Relaxed crystal structures

SiAs2Te4 (R-3m), relaxed in optB86b-vdW:
{"group": "R-3m", "cell": {"a": 4.086, "c": 38.921}, "sites": [["Si", "3a", 0, 0, 0], ["As", "6c", 0, 0, 0.4242], ["Te", "6c", 0, 0, 0.1319], ["Te", "6c", 0, 0, 0.291]]}

HgIn2Te4 (R-3m), relaxed in optB86b-vdW:
{"group": "R-3m", "cell": {"a": 4.454, "c": 43.391}, "sites": [["Hg", "3a", 0, 0, 0], ["In", "6c", 0, 0, 0.2342], ["Te", "6c", 0, 0, 0.1297], ["Te", "6c", 0, 0, 0.2977]]}

Tl2MgTe4 (R-3m), relaxed in optB86b-vdW:
{"group": "R-3m", "cell": {"a": 4.467, "c": 43.025}, "sites": [["Mg", "3a", 0, 0, 0], ["Tl", "6c", 0, 0, 0.2348], ["Te", "6c", 0, 0, 0.1315], ["Te", "6c", 0, 0, 0.3004]]}

Li2Hg2Te3 (R-3m), relaxed in optB86b-vdW:
{"group": "R-3m", "cell": {"a": 4.697, "c": 33.553}, "sites": [["Te", "3a", 0, 0, 0], ["Li", "6c", 0, 0, 0.3123], ["Te", "6c", 0, 0, 0.2265], ["Hg", "6c", 0, 0, 0.1277]]}

Mg2Ge2Te3 (R-3m), relaxed in optB86b-vdW:
{"group": "R-3m", "cell": {"a": 4.273, "c": 36.979}, "sites": [["Te", "3a", 0, 0, 0], ["Mg", "6c", 0, 0, 0.3802], ["Te", "6c", 0, 0, 0.2467], ["Ge", "6c", 0, 0, 0.176]]}

Mg2Si2Te3 (R-3m), relaxed in optB86b-vdW:
{"group": "R-3m", "cell": {"a": 4.173, "c": 36.785}, "sites": [["Te", "3a", 0, 0, 0], ["Mg", "6c", 0, 0, 0.3808], ["Te", "6c", 0, 0, 0.2445], ["Si", "6c", 0, 0, 0.1755]]}

Ge2Si2Te3 (R-3m), relaxed in optB86b-vdW:
{"group": "R-3m", "cell": {"a": 4.129, "c": 38.039}, "sites": [["Te", "3a", 0, 0, 0], ["Ge", "6c", 0, 0, 0.3804], ["Te", "6c", 0, 0, 0.2427], ["Si", "6c", 0, 0, 0.1752]]}

Sn2Ge2Te3 (R-3m), relaxed in r2SCAN:
{"group": "R-3m", "cell": {"a": 4.375, "c": 40.049}, "sites": [["Te", "3a", 0, 0, 0], ["Sn", "6c", 0, 0, 0.3816], ["Te", "6c", 0, 0, 0.2402], ["Ge", "6c", 0, 0, 0.1744]]}

Ag2Cd2Te3 (R-3m), relaxed in r2SCAN:
{"group": "R-3m", "cell": {"a": 4.799, "c": 32.733}, "sites": [["Te", "3a", 0, 0, 0], ["Ag", "6c", 0, 0, 0.3151], ["Te", "6c", 0, 0, 0.2234], ["Cd", "6c", 0, 0, 0.1293]]}

CdGa2Te4 (R-3m), relaxed in optB86b-vdW:
{"group": "R-3m", "cell": {"a": 4.287, "c": 41.987}, "sites": [["Cd", "3a", 0, 0, 0], ["Ga", "6c", 0, 0, 0.2344], ["Te", "6c", 0, 0, 0.1274], ["Te", "6c", 0, 0, 0.2957]]}

Li2Hg2Te3 (R-3m), relaxed in optB86b-vdW:
{"group": "R-3m", "cell": {"a": 4.623, "c": 33.595}, "sites": [["Te", "3a", 0, 0, 0], ["Li", "6c", 0, 0, 0.3018], ["Te", "6c", 0, 0, 0.2154], ["Hg", "6c", 0, 0, 0.0909]]}

Tl2Hg2Te3 (R-3m), relaxed in r2SCAN:
{"group": "R-3m", "cell": {"a": 4.772, "c": 37.179}, "sites": [["Te", "3a", 0, 0, 0], ["Tl", "6c", 0, 0, 0.3792], ["Te", "6c", 0, 0, 0.2194], ["Hg", "6c", 0, 0, 0.1328]]}

Na2Hg2Te3 (R-3m), relaxed in optB86b-vdW:
{"group": "R-3m", "cell": {"a": 4.756, "c": 33.076}, "sites": [["Te", "3a", 0, 0, 0], ["Na", "6c", 0, 0, 0.3745], ["Te", "6c", 0, 0, 0.2134], ["Hg", "6c", 0, 0, 0.0937]]}
